Relaxed surfaces of Co5B16 (Pmma)

Miller indices refer to the conventional cell with roughly a = 19.1 Å, b = 2.9 Å, c = 5.5 Å. A slab's termination, or an adsorbate's site, needn't be the most stable one. Unless it was free, the lattice is the bulk crystal's, which may come from another functional.

A (100) slab (32 B and 10 Co atoms), relaxed in r2SCAN with the first 27 atoms held:
42
Lattice="2.9201 0 0 0 5.4258 0 0 0 32.0675" pbc="T T F"
B 1.46 4.461 10.287
B 0 1.657 10.447
B 1.46 2.749 10.395
B 1.46 1.588 11.576
Co 0 0 11.746
B 1.46 3.838 11.917
B 0 3.768 13.045
B 1.46 2.676 13.098
B 1.46 0.965 13.205
B 0 0.091 13.735
Co 0 2.325 14.662
B 0 4.28 14.813
Co 1.46 0.265 15.221
B 1.46 3.624 15.585
B 0 1.162 16.483
B 1.46 2.119 16.483
B 1.46 3.624 17.381
Co 1.46 0.265 17.744
B 0 4.28 18.153
Co 0 2.325 18.304
B 0 0.091 19.23
B 1.46 0.965 19.76
B 1.46 2.676 19.868
B 0 3.768 19.92
B 1.46 3.838 21.048
Co 0 0 21.219
B 1.46 1.588 21.39
B 1.46 3.411 7.064
B 0 4.072 7.105
B 1.46 1.89 7.842
Co 1.46 5.197 8.233
B 0 1.184 8.588
Co 0 3.165 9.004
B 0 5.372 9.725
B 0 1.658 22.503
B 1.46 2.751 22.554
B 1.46 4.464 22.666
B 0 5.346 23.249
Co 0 3.138 24.01
B 0 1.182 24.409
Co 1.46 5.272 24.618
B 1.46 2.002 24.765

A (100) slab with H added as an adsorbate (64 B, 20 Co and 1 H atoms), relaxed in r2SCAN with the first 68 atoms held:
85
Lattice="-5.8402 0 0 -2.9201 -5.4258 0 0 0 32.0675" pbc="T T F"
B -7.3 -3.424 6.053
B -4.38 -3.424 6.053
Co -4.38 -0.153 6.2
Co -1.46 -0.153 6.2
B -5.84 -4.244 6.409
B -2.92 -4.244 6.409
Co -5.84 -2.287 6.807
Co -2.92 -2.287 6.807
B -5.84 -0.08 7.569
B -2.92 -0.08 7.569
B -4.38 -0.962 8.152
B -1.46 -0.962 8.152
B -5.84 -3.768 8.315
B -2.92 -3.768 8.315
B -4.38 -2.675 8.263
B -1.46 -2.675 8.263
B -7.3 -3.838 9.427
B -4.38 -3.838 9.427
Co -2.92 0 9.598
Co 0 0 9.598
B -4.38 -1.588 9.769
B -1.46 -1.588 9.769
B -7.3 -2.749 10.949
B -4.38 -2.749 10.949
B -5.84 -1.657 10.897
B -2.92 -1.657 10.897
B -7.3 -4.461 11.057
B -4.38 -4.461 11.057
B -5.84 -5.334 11.587
B -2.92 -5.334 11.587
Co -5.84 -3.101 12.514
Co -2.92 -3.101 12.514
B -5.84 -1.145 12.665
B -2.92 -1.145 12.665
Co -7.3 -5.161 13.073
Co -4.38 -5.161 13.073
B -4.38 -1.801 13.436
B -1.46 -1.801 13.436
B -5.84 -4.263 14.335
B -2.92 -4.263 14.335
B -7.3 -3.307 14.335
B -4.38 -3.307 14.335
B -4.38 -1.801 15.233
B -1.46 -1.801 15.233
Co -7.3 -5.161 15.596
Co -4.38 -5.161 15.596
B -5.84 -1.145 16.005
B -2.92 -1.145 16.005
Co -5.84 -3.101 16.156
Co -2.92 -3.101 16.156
B -5.84 -5.334 17.082
B -2.92 -5.334 17.082
B -7.3 -4.461 17.612
B -4.38 -4.461 17.612
B -7.3 -2.749 17.72
B -4.38 -2.749 17.72
B -5.84 -1.657 17.772
B -2.92 -1.657 17.772
B -4.38 -1.588 18.9
B -1.46 -1.588 18.9
Co -2.92 0 19.071
Co 0 0 19.071
B -7.3 -3.838 19.242
B -4.38 -3.838 19.242
B -5.84 -3.768 20.37
B -2.92 -3.768 20.37
B -4.38 -2.676 20.422
B -1.46 -2.676 20.422
B -4.38 -0.969 20.537
B -1.46 -0.961 20.52
B -5.843 -0.062 21.08
B -2.917 -0.062 21.08
Co -5.866 -2.287 21.858
Co -2.894 -2.287 21.858
B -5.837 -4.262 22.23
B -2.924 -4.262 22.23
Co -4.38 -0.269 22.588
Co -1.46 -0.217 22.559
B -7.3 -3.567 22.898
B -4.38 -3.554 22.996
B -5.825 -1.282 23.691
B -2.935 -1.282 23.691
B -4.38 -2.018 23.757
B -1.46 -1.957 23.755
H -7.3 -3.228 24.193

A (100) slab with H added as an adsorbate (64 B, 20 Co and 1 H atoms), relaxed in r2SCAN with the first 68 atoms held:
85
Lattice="-5.8402 0 0 -2.9201 -5.4258 0 0 0 32.0675" pbc="T T F"
B -4.38 -2.014 5.814
B -1.46 -2.014 5.814
B -5.84 -1.354 5.855
B -2.92 -1.354 5.855
B -7.3 -3.536 6.592
B -4.38 -3.536 6.592
Co -4.38 -0.229 6.983
Co -1.46 -0.229 6.983
B -5.84 -4.242 7.338
B -2.92 -4.242 7.338
Co -5.84 -2.261 7.754
Co -2.92 -2.261 7.754
B -5.84 -0.053 8.475
B -2.92 -0.053 8.475
B -4.38 -0.965 9.037
B -1.46 -0.965 9.037
B -4.38 -2.676 9.145
B -1.46 -2.676 9.145
B -5.84 -3.768 9.197
B -2.92 -3.768 9.197
B -7.3 -3.838 10.326
B -4.38 -3.838 10.326
Co -2.92 0 10.496
Co 0 0 10.496
B -4.38 -1.588 10.667
B -1.46 -1.588 10.667
B -7.3 -2.749 11.848
B -4.38 -2.749 11.848
B -5.84 -1.657 11.795
B -2.92 -1.657 11.795
B -7.3 -4.461 11.955
B -4.38 -4.461 11.955
B -5.84 -5.334 12.485
B -2.92 -5.334 12.485
Co -5.84 -3.101 13.412
Co -2.92 -3.101 13.412
B -5.84 -1.145 13.563
B -2.92 -1.145 13.563
Co -7.3 -5.161 13.971
Co -4.38 -5.161 13.971
B -4.38 -1.801 14.335
B -1.46 -1.801 14.335
B -5.84 -4.263 15.233
B -2.92 -4.263 15.233
B -7.3 -3.307 15.233
B -4.38 -3.307 15.233
B -4.38 -1.801 16.131
B -1.46 -1.801 16.131
Co -7.3 -5.161 16.494
Co -4.38 -5.161 16.494
B -5.84 -1.145 16.903
B -2.92 -1.145 16.903
Co -5.84 -3.101 17.054
Co -2.92 -3.101 17.054
B -5.84 -5.334 17.98
B -2.92 -5.334 17.98
B -7.3 -4.461 18.51
B -4.38 -4.461 18.51
B -7.3 -2.749 18.618
B -4.38 -2.749 18.618
B -5.84 -1.657 18.67
B -2.92 -1.657 18.67
B -4.38 -1.588 19.798
B -1.46 -1.588 19.798
Co -2.92 0 19.969
Co 0 0 19.969
B -7.3 -3.838 20.14
B -4.38 -3.838 20.14
B -5.857 -3.778 21.268
B -2.903 -3.778 21.268
B -4.38 -2.681 21.322
B -1.46 -2.675 21.296
B -4.38 -0.975 21.42
B -1.46 -0.97 21.431
B -5.831 -0.079 22.009
B -2.93 -0.079 22.009
Co -5.868 -2.27 22.729
Co -2.892 -2.271 22.729
B -5.884 -4.215 23.132
B -2.876 -4.215 23.132
Co -1.46 -0.129 23.347
Co -4.38 -0.204 23.37
B -4.38 -3.421 23.453
B -7.3 -3.521 23.94
H -7.301 -3.294 25.114

A (100) slab (64 B and 20 Co atoms), relaxed in r2SCAN with the first 68 atoms held:
84
Lattice="-5.8402 0 0 -2.9201 -5.4258 0 0 0 32.0675" pbc="T T F"
B -7.3 -3.424 6.053
B -4.38 -3.424 6.053
Co -4.38 -0.153 6.2
Co -1.46 -0.153 6.2
B -5.84 -4.244 6.409
B -2.92 -4.244 6.409
Co -5.84 -2.287 6.807
Co -2.92 -2.287 6.807
B -5.84 -0.08 7.569
B -2.92 -0.08 7.569
B -4.38 -0.962 8.152
B -1.46 -0.962 8.152
B -5.84 -3.768 8.315
B -2.92 -3.768 8.315
B -4.38 -2.675 8.263
B -1.46 -2.675 8.263
B -7.3 -3.838 9.427
B -4.38 -3.838 9.427
Co -2.92 0 9.598
Co 0 0 9.598
B -4.38 -1.588 9.769
B -1.46 -1.588 9.769
B -7.3 -2.749 10.949
B -4.38 -2.749 10.949
B -5.84 -1.657 10.897
B -2.92 -1.657 10.897
B -7.3 -4.461 11.057
B -4.38 -4.461 11.057
B -5.84 -5.334 11.587
B -2.92 -5.334 11.587
Co -5.84 -3.101 12.514
Co -2.92 -3.101 12.514
B -5.84 -1.145 12.665
B -2.92 -1.145 12.665
Co -7.3 -5.161 13.073
Co -4.38 -5.161 13.073
B -4.38 -1.801 13.436
B -1.46 -1.801 13.436
B -5.84 -4.263 14.335
B -2.92 -4.263 14.335
B -7.3 -3.307 14.335
B -4.38 -3.307 14.335
B -4.38 -1.801 15.233
B -1.46 -1.801 15.233
Co -7.3 -5.161 15.596
Co -4.38 -5.161 15.596
B -5.84 -1.145 16.005
B -2.92 -1.145 16.005
Co -5.84 -3.101 16.156
Co -2.92 -3.101 16.156
B -5.84 -5.334 17.082
B -2.92 -5.334 17.082
B -7.3 -4.461 17.612
B -4.38 -4.461 17.612
B -7.3 -2.749 17.72
B -4.38 -2.749 17.72
B -5.84 -1.657 17.772
B -2.92 -1.657 17.772
B -4.38 -1.588 18.9
B -1.46 -1.588 18.9
Co -2.92 0 19.071
Co 0 0 19.071
B -7.3 -3.838 19.242
B -4.38 -3.838 19.242
B -5.84 -3.768 20.37
B -2.92 -3.768 20.37
B -4.38 -2.676 20.422
B -1.46 -2.676 20.422
B -4.38 -0.971 20.532
B -1.46 -0.971 20.532
B -5.84 -0.055 21.092
B -2.92 -0.055 21.092
Co -5.84 -2.261 21.813
Co -2.92 -2.261 21.813
B -5.84 -4.244 22.229
B -2.92 -4.244 22.229
Co -4.38 -0.229 22.585
Co -1.46 -0.228 22.586
B -7.3 -3.539 22.975
B -4.38 -3.538 22.975
B -5.84 -1.355 23.712
B -2.92 -1.355 23.712
B -4.38 -2.016 23.752
B -1.46 -2.016 23.751

A (100) slab with CH3 added as an adsorbate (64 B, 1 C, 20 Co and 3 H atoms), relaxed in r2SCAN with the first 68 atoms held:
88
Lattice="-5.8402 0 0 -2.9201 -5.4258 0 0 0 32.0675" pbc="T T F"
B -4.38 -2.014 5.814
B -1.46 -2.014 5.814
B -5.84 -1.354 5.855
B -2.92 -1.354 5.855
B -7.3 -3.536 6.592
B -4.38 -3.536 6.592
Co -4.38 -0.229 6.983
Co -1.46 -0.229 6.983
B -5.84 -4.242 7.338
B -2.92 -4.242 7.338
Co -5.84 -2.261 7.754
Co -2.92 -2.261 7.754
B -5.84 -0.053 8.475
B -2.92 -0.053 8.475
B -4.38 -0.965 9.037
B -1.46 -0.965 9.037
B -4.38 -2.676 9.145
B -1.46 -2.676 9.145
B -5.84 -3.768 9.197
B -2.92 -3.768 9.197
B -7.3 -3.838 10.326
B -4.38 -3.838 10.326
Co -2.92 0 10.496
Co 0 0 10.496
B -4.38 -1.588 10.667
B -1.46 -1.588 10.667
B -7.3 -2.749 11.848
B -4.38 -2.749 11.848
B -5.84 -1.657 11.795
B -2.92 -1.657 11.795
B -7.3 -4.461 11.955
B -4.38 -4.461 11.955
B -5.84 -5.334 12.485
B -2.92 -5.334 12.485
Co -5.84 -3.101 13.412
Co -2.92 -3.101 13.412
B -5.84 -1.145 13.563
B -2.92 -1.145 13.563
Co -7.3 -5.161 13.971
Co -4.38 -5.161 13.971
B -4.38 -1.801 14.335
B -1.46 -1.801 14.335
B -5.84 -4.263 15.233
B -2.92 -4.263 15.233
B -7.3 -3.307 15.233
B -4.38 -3.307 15.233
B -4.38 -1.801 16.131
B -1.46 -1.801 16.131
Co -7.3 -5.161 16.494
Co -4.38 -5.161 16.494
B -5.84 -1.145 16.903
B -2.92 -1.145 16.903
Co -5.84 -3.101 17.054
Co -2.92 -3.101 17.054
B -5.84 -5.334 17.98
B -2.92 -5.334 17.98
B -7.3 -4.461 18.51
B -4.38 -4.461 18.51
B -7.3 -2.749 18.618
B -4.38 -2.749 18.618
B -5.84 -1.657 18.67
B -2.92 -1.657 18.67
B -4.38 -1.588 19.798
B -1.46 -1.588 19.798
Co -2.92 0 19.969
Co 0 0 19.969
B -7.3 -3.838 20.14
B -4.38 -3.838 20.14
B -5.858 -3.776 21.266
B -2.902 -3.776 21.266
B -4.38 -2.682 21.323
B -1.46 -2.676 21.297
B -4.38 -0.975 21.415
B -1.46 -0.971 21.429
B -5.828 -0.082 22.008
B -2.931 -0.083 22.008
Co -5.871 -2.274 22.732
Co -2.888 -2.274 22.732
B -5.889 -4.218 23.134
B -2.871 -4.218 23.135
Co -1.46 -0.128 23.34
B -4.38 -3.427 23.448
Co -4.38 -0.21 23.365
B -7.3 -3.537 23.996
C -7.295 -3.242 25.558
H -1.334 -2.178 25.781
H -2.389 -3.558 26.031
H -6.475 -3.761 26.064

A (100) slab with CH3 added as an adsorbate (64 B, 1 C, 20 Co and 3 H atoms), relaxed in r2SCAN with the first 68 atoms held:
88
Lattice="-5.8402 0 0 -2.9201 -5.4258 0 0 0 32.0675" pbc="T T F"
B -7.3 -3.424 6.053
B -4.38 -3.424 6.053
Co -4.38 -0.153 6.2
Co -1.46 -0.153 6.2
B -5.84 -4.244 6.409
B -2.92 -4.244 6.409
Co -5.84 -2.287 6.807
Co -2.92 -2.287 6.807
B -5.84 -0.08 7.569
B -2.92 -0.08 7.569
B -4.38 -0.962 8.152
B -1.46 -0.962 8.152
B -5.84 -3.768 8.315
B -2.92 -3.768 8.315
B -4.38 -2.675 8.263
B -1.46 -2.675 8.263
B -7.3 -3.838 9.427
B -4.38 -3.838 9.427
Co -2.92 0 9.598
Co 0 0 9.598
B -4.38 -1.588 9.769
B -1.46 -1.588 9.769
B -7.3 -2.749 10.949
B -4.38 -2.749 10.949
B -5.84 -1.657 10.897
B -2.92 -1.657 10.897
B -7.3 -4.461 11.057
B -4.38 -4.461 11.057
B -5.84 -5.334 11.587
B -2.92 -5.334 11.587
Co -5.84 -3.101 12.514
Co -2.92 -3.101 12.514
B -5.84 -1.145 12.665
B -2.92 -1.145 12.665
Co -7.3 -5.161 13.073
Co -4.38 -5.161 13.073
B -4.38 -1.801 13.436
B -1.46 -1.801 13.436
B -5.84 -4.263 14.335
B -2.92 -4.263 14.335
B -7.3 -3.307 14.335
B -4.38 -3.307 14.335
B -4.38 -1.801 15.233
B -1.46 -1.801 15.233
Co -7.3 -5.161 15.596
Co -4.38 -5.161 15.596
B -5.84 -1.145 16.005
B -2.92 -1.145 16.005
Co -5.84 -3.101 16.156
Co -2.92 -3.101 16.156
B -5.84 -5.334 17.082
B -2.92 -5.334 17.082
B -7.3 -4.461 17.612
B -4.38 -4.461 17.612
B -7.3 -2.749 17.72
B -4.38 -2.749 17.72
B -5.84 -1.657 17.772
B -2.92 -1.657 17.772
B -4.38 -1.588 18.9
B -1.46 -1.588 18.9
Co -2.92 0 19.071
Co 0 0 19.071
B -7.3 -3.838 19.242
B -4.38 -3.838 19.242
B -5.84 -3.768 20.37
B -2.92 -3.768 20.37
B -4.38 -2.676 20.422
B -1.46 -2.676 20.422
B -4.38 -0.965 20.526
B -1.46 -0.961 20.52
B -5.847 -0.059 21.074
B -2.913 -0.059 21.074
Co -5.866 -2.295 21.868
Co -2.894 -2.295 21.868
B -5.85 -4.263 22.23
B -2.91 -4.263 22.23
Co -4.38 -0.294 22.538
Co -1.46 -0.225 22.569
B -7.3 -3.594 23.003
B -4.38 -3.56 22.99
B -5.822 -1.255 23.646
B -2.938 -1.256 23.647
B -4.38 -2.011 23.737
B -1.46 -1.943 23.806
C -7.3 -3.442 24.752
H -6.382 -3.984 24.967
H -2.377 -3.985 24.968
H -1.46 -2.612 25.477

A (100) slab with B14Co5 beyond the crystal's formula (46 B and 15 Co atoms), relaxed in r2SCAN:
61
Lattice="2.9201 0 0 0 5.4258 0 0 0 40.6422" pbc="T T F"
B 1.46 1.974 7.307
Co 1.46 5.243 7.448
B 0 1.156 7.646
Co 0 3.108 8.068
B 0 5.314 8.807
B 1.46 4.437 9.403
B 1.46 2.725 9.537
B 0 1.64 9.574
B 1.46 1.543 10.697
Co 0 5.414 10.819
B 1.46 3.835 11.026
B 0 3.759 12.143
B 1.46 2.664 12.198
B 1.46 0.956 12.325
B 0 0.078 12.831
Co 0 2.31 13.775
B 0 4.265 13.907
Co 1.46 0.248 14.32
B 1.46 3.614 14.686
B 0 1.155 15.588
B 1.46 2.112 15.582
B 1.46 3.622 16.481
Co 1.46 0.263 16.843
B 0 4.278 17.253
Co 0 2.322 17.411
B 0 0.091 18.331
B 1.46 0.966 18.86
B 1.46 2.677 18.97
B 0 3.768 19.023
B 1.46 3.838 20.151
Co 0 0 20.321
B 1.46 1.588 20.492
B 0 1.657 21.619
B 1.46 2.749 21.672
B 1.46 4.46 21.782
B 0 5.335 22.311
Co 0 3.104 23.232
B 0 1.148 23.389
Co 1.46 5.162 23.8
B 1.46 1.804 24.161
B 1.46 3.313 25.06
B 0 4.271 25.055
B 1.46 1.812 25.956
Co 1.46 5.178 26.322
B 0 1.16 26.735
Co 0 3.116 26.868
B 0 5.348 27.811
B 1.46 4.47 28.317
B 1.46 2.762 28.444
B 0 1.667 28.499
B 1.46 1.59 29.616
Co 0 0.011 29.823
B 1.46 3.882 29.945
B 1.46 2.701 31.105
B 0 3.786 31.069
B 1.46 0.988 31.239
B 0 0.111 31.836
Co 0 2.318 32.574
B 0 4.27 32.996
Co 1.46 0.183 33.194
B 1.46 3.452 33.335

A (100) slab with B2 beyond the crystal's formula (34 B and 10 Co atoms), relaxed in r2SCAN:
44
Lattice="2.9201 0 0 0 5.4258 0 0 0 32.9657" pbc="T T F"
B 1.46 3.389 7.064
B 0 4.051 7.111
B 1.46 1.867 7.832
Co 1.46 5.175 8.225
B 0 1.164 8.576
Co 0 3.149 9.021
B 0 5.353 9.715
B 1.46 4.441 10.282
B 0 1.63 10.421
B 1.46 2.74 10.425
B 1.46 1.555 11.594
Co 0 0.025 11.729
B 1.46 3.847 11.921
B 0 3.777 13.034
B 1.46 2.68 13.096
B 1.46 0.974 13.22
B 0 0.095 13.735
Co 0 2.326 14.664
B 0 4.28 14.808
Co 1.46 0.261 15.221
B 1.46 3.626 15.585
B 0 1.168 16.483
B 1.46 2.121 16.483
B 1.46 3.626 17.381
Co 1.46 0.261 17.744
B 0 4.28 18.158
Co 0 2.326 18.302
B 0 0.095 19.231
B 1.46 0.974 19.746
B 1.46 2.68 19.87
B 0 3.777 19.932
B 1.46 3.847 21.044
Co 0 0.025 21.237
B 1.46 1.555 21.371
B 0 1.63 22.544
B 1.46 2.74 22.541
B 1.46 4.441 22.684
B 0 5.353 23.251
Co 0 3.149 23.945
B 0 1.164 24.389
Co 1.46 5.175 24.741
B 1.46 1.867 25.134
B 1.46 3.389 25.901
B 0 4.051 25.854

A (100) slab with B2 beyond the crystal's formula (66 B and 20 Co atoms), relaxed in r2SCAN:
86
Lattice="5.8402 0 0 2.9201 5.4258 0 0 0 32.9657" pbc="T T F"
B 2.92 1.208 7.132
B 1.512 2.045 7.333
B 4.328 2.045 7.333
B 4.396 3.591 7.848
B 7.284 3.591 7.848
Co 1.411 0.24 8.262
Co 4.429 0.24 8.262
B 2.92 4.245 8.62
B 5.84 4.301 8.599
Co 5.84 2.309 8.847
Co 2.92 2.266 8.997
B 2.92 0.093 9.725
B 5.84 0.064 9.736
B 1.461 0.979 10.294
B 4.38 0.979 10.294
B 1.456 2.69 10.427
B 4.385 2.69 10.427
B 2.92 3.777 10.444
B 5.84 3.783 10.409
B 4.387 3.866 11.583
B 7.293 3.866 11.583
Co 2.92 0.008 11.734
Co 5.84 0.001 11.732
B 1.45 1.591 11.922
B 4.39 1.591 11.922
B 2.92 1.663 13.042
B 5.84 1.662 13.045
B 4.385 2.758 13.099
B 7.296 2.758 13.099
B 4.383 4.468 13.208
B 7.298 4.468 13.208
B 2.92 5.342 13.731
B 5.84 5.343 13.734
Co 2.92 3.108 14.661
Co 5.84 3.11 14.67
B 2.92 1.153 14.812
B 5.84 1.155 14.808
Co 4.375 5.171 15.219
Co 7.305 5.171 15.219
B 1.46 1.809 15.585
B 4.38 1.809 15.585
B 4.38 3.314 16.483
B 7.3 3.314 16.483
B 2.92 4.272 16.484
B 5.84 4.272 16.481
B 1.46 1.809 17.381
B 4.38 1.809 17.381
Co 4.385 5.171 17.746
Co 7.295 5.171 17.746
B 2.92 1.155 18.157
B 5.84 1.153 18.154
Co 2.92 3.11 18.296
Co 5.84 3.108 18.305
B 2.92 5.343 19.232
B 5.84 5.342 19.235
B 4.378 4.468 19.758
B 7.303 4.468 19.758
B 2.92 1.662 19.921
B 5.84 1.663 19.923
B 4.376 2.758 19.867
B 7.305 2.758 19.867
B 1.47 1.591 21.043
B 4.37 1.591 21.043
Co 2.92 0.001 21.234
Co 5.84 0.008 21.232
B 4.373 3.866 21.382
B 7.307 3.866 21.382
B 1.464 2.69 22.539
B 4.376 2.69 22.539
B 5.84 3.777 22.522
B 2.92 3.783 22.557
B 1.46 0.979 22.672
B 4.381 0.979 22.672
B 2.92 0.064 23.23
B 5.84 0.093 23.241
Co 5.84 2.266 23.969
Co 2.92 2.309 24.119
B 5.84 4.245 24.345
B 2.92 4.301 24.367
Co 1.509 0.24 24.704
Co 4.331 0.24 24.704
B 4.364 3.591 25.118
B 7.317 3.591 25.118
B 1.408 2.045 25.633
B 4.432 2.045 25.633
B 5.84 1.208 25.834

A (100) slab (32 B and 10 Co atoms), relaxed in RPBE with the first 27 atoms held:
42
Lattice="2.9447 0 0 0 5.488 0 0 0 32.2795" pbc="T T F"
B 1.472 0.973 10.33
B 1.472 2.705 10.441
B 0 3.807 10.49
B 1.472 3.88 11.627
Co 0 0 11.801
B 1.472 1.608 11.976
B 0 1.681 13.113
B 1.472 2.783 13.162
B 1.472 4.515 13.272
B 0 5.401 13.81
Co 0 3.142 14.746
B 0 1.166 14.898
Co 1.472 5.231 15.316
B 1.472 1.825 15.687
B 1.472 3.348 16.593
B 0 4.304 16.593
B 1.472 1.825 17.499
Co 1.472 5.231 17.869
B 0 1.166 18.288
Co 0 3.142 18.44
B 0 5.401 19.375
B 1.472 4.515 19.913
B 1.472 2.783 20.024
B 0 1.681 20.073
B 1.472 1.608 21.21
Co 0 0 21.384
B 1.472 3.88 21.559
B 0 1.393 7.092
B 1.472 2.037 7.052
B 1.472 3.561 7.865
Co 1.472 0.214 8.239
B 0 4.278 8.616
Co 0 2.277 9.031
B 0 0.047 9.759
B 1.472 2.703 22.728
B 0 3.806 22.677
B 1.472 0.973 22.845
B 0 0.077 23.432
Co 0 2.31 24.211
B 0 4.287 24.598
Co 1.472 0.144 24.832
B 1.472 3.475 24.968

A (100) slab with H added as an adsorbate (64 B, 20 Co and 1 H atoms), relaxed in RPBE with the first 68 atoms held:
85
Lattice="-5.8893 0 0 -2.9447 -5.488 0 0 0 32.2795" pbc="T T F"
B -5.889 -4.095 5.842
B -2.945 -4.095 5.842
B -7.362 -3.451 5.802
B -4.417 -3.451 5.802
B -4.417 -1.927 6.615
B -1.472 -1.927 6.615
Co -7.362 -5.274 6.989
Co -4.417 -5.274 6.989
B -5.889 -1.21 7.366
B -2.945 -1.21 7.366
Co -5.889 -3.211 7.781
Co -2.945 -3.211 7.781
B -5.889 -5.441 8.509
B -2.945 -5.441 8.509
B -7.362 -4.515 9.08
B -4.417 -4.515 9.08
B -7.362 -2.783 9.191
B -4.417 -2.783 9.191
B -5.889 -1.681 9.24
B -2.945 -1.681 9.24
B -4.417 -1.608 10.377
B -1.472 -1.608 10.377
Co -2.945 0 10.551
Co 0 0 10.551
B -7.362 -3.88 10.726
B -4.417 -3.88 10.726
B -5.889 -3.807 11.863
B -2.945 -3.807 11.863
B -4.417 -2.705 11.912
B -1.472 -2.705 11.912
B -4.417 -0.973 12.022
B -1.472 -0.973 12.022
B -5.889 -0.087 12.56
B -2.945 -0.087 12.56
Co -5.889 -2.346 13.496
Co -2.945 -2.346 13.496
B -5.889 -4.322 13.648
B -2.945 -4.322 13.648
Co -4.417 -0.257 14.066
Co -1.472 -0.257 14.066
B -7.362 -3.663 14.437
B -4.417 -3.663 14.437
B -4.417 -2.14 15.343
B -1.472 -2.14 15.343
B -5.889 -1.184 15.343
B -2.945 -1.184 15.343
B -7.362 -3.663 16.249
B -4.417 -3.663 16.249
Co -4.417 -0.257 16.619
Co -1.472 -0.257 16.619
B -5.889 -4.322 17.038
B -2.945 -4.322 17.038
Co -5.889 -2.346 17.19
Co -2.945 -2.346 17.19
B -5.889 -0.087 18.125
B -2.945 -0.087 18.125
B -4.417 -0.973 18.663
B -1.472 -0.973 18.663
B -5.889 -3.807 18.823
B -2.945 -3.807 18.823
B -4.417 -2.705 18.774
B -1.472 -2.705 18.774
B -7.362 -3.88 19.96
B -4.417 -3.88 19.96
Co -2.945 0 20.134
Co 0 0 20.134
B -4.417 -1.608 20.309
B -1.472 -1.608 20.309
B -5.905 -1.674 21.439
B -2.928 -1.675 21.439
B -7.362 -2.785 21.472
B -4.417 -2.779 21.492
B -7.362 -4.509 21.609
B -4.417 -4.505 21.595
B -5.88 -5.414 22.189
B -2.954 -5.414 22.189
Co -5.911 -3.196 22.93
Co -2.923 -3.196 22.93
B -5.938 -1.231 23.323
B -2.896 -1.23 23.323
Co -7.362 -5.369 23.556
Co -4.417 -5.29 23.577
B -4.417 -2.008 23.654
B -1.472 -1.922 24.146
H -1.472 -2.167 25.324

A (100) slab with H added as an adsorbate (64 B, 20 Co and 1 H atoms), relaxed in RPBE with the first 68 atoms held:
85
Lattice="-5.8893 0 0 -2.9447 -5.488 0 0 0 32.2795" pbc="T T F"
B -4.417 -2.013 6.061
B -1.472 -2.013 6.061
Co -7.362 -5.344 6.198
Co -4.417 -5.344 6.198
B -5.889 -1.201 6.431
B -2.945 -1.201 6.431
Co -5.889 -3.178 6.819
Co -2.945 -3.178 6.819
B -5.889 -5.411 7.598
B -2.945 -5.411 7.598
B -7.362 -4.515 8.184
B -4.417 -4.515 8.184
B -7.362 -2.785 8.301
B -4.417 -2.785 8.301
B -5.889 -1.682 8.353
B -2.945 -1.682 8.353
B -4.417 -1.608 9.471
B -1.472 -1.608 9.471
Co -2.945 0 9.645
Co 0 0 9.645
B -7.362 -3.88 9.82
B -4.417 -3.88 9.82
B -5.889 -3.807 10.957
B -2.945 -3.807 10.957
B -4.417 -2.705 11.006
B -1.472 -2.705 11.006
B -4.417 -0.973 11.116
B -1.472 -0.973 11.116
B -5.889 -0.087 11.654
B -2.945 -0.087 11.654
Co -5.889 -2.346 12.59
Co -2.945 -2.346 12.59
B -5.889 -4.322 12.742
B -2.945 -4.322 12.742
Co -4.417 -0.257 13.16
Co -1.472 -0.257 13.16
B -7.362 -3.663 13.531
B -4.417 -3.663 13.531
B -4.417 -2.14 14.437
B -1.472 -2.14 14.437
B -5.889 -1.184 14.437
B -2.945 -1.184 14.437
B -7.362 -3.663 15.343
B -4.417 -3.663 15.343
Co -4.417 -0.257 15.713
Co -1.472 -0.257 15.713
B -5.889 -4.322 16.132
B -2.945 -4.322 16.132
Co -5.889 -2.346 16.284
Co -2.945 -2.346 16.284
B -5.889 -0.087 17.22
B -2.945 -0.087 17.22
B -4.417 -0.973 17.757
B -1.472 -0.973 17.757
B -5.889 -3.807 17.917
B -2.945 -3.807 17.917
B -4.417 -2.705 17.868
B -1.472 -2.705 17.868
B -7.362 -3.88 19.054
B -4.417 -3.88 19.054
Co -2.945 0 19.228
Co 0 0 19.228
B -4.417 -1.608 19.403
B -1.472 -1.608 19.403
B -5.889 -1.681 20.54
B -2.945 -1.681 20.54
B -7.362 -2.783 20.589
B -4.417 -2.783 20.589
B -7.362 -4.519 20.69
B -4.417 -4.512 20.706
B -5.892 -5.431 21.26
B -2.942 -5.431 21.26
Co -5.914 -3.183 22.044
Co -2.92 -3.183 22.044
B -5.888 -1.188 22.418
B -2.946 -1.188 22.418
Co -7.362 -5.283 22.767
Co -4.417 -5.227 22.796
B -1.472 -1.89 23.093
B -4.417 -1.904 23.188
B -5.873 -4.179 23.914
B -2.961 -4.179 23.914
B -7.362 -3.51 23.982
B -4.417 -3.446 23.971
H -1.472 -2.221 24.402
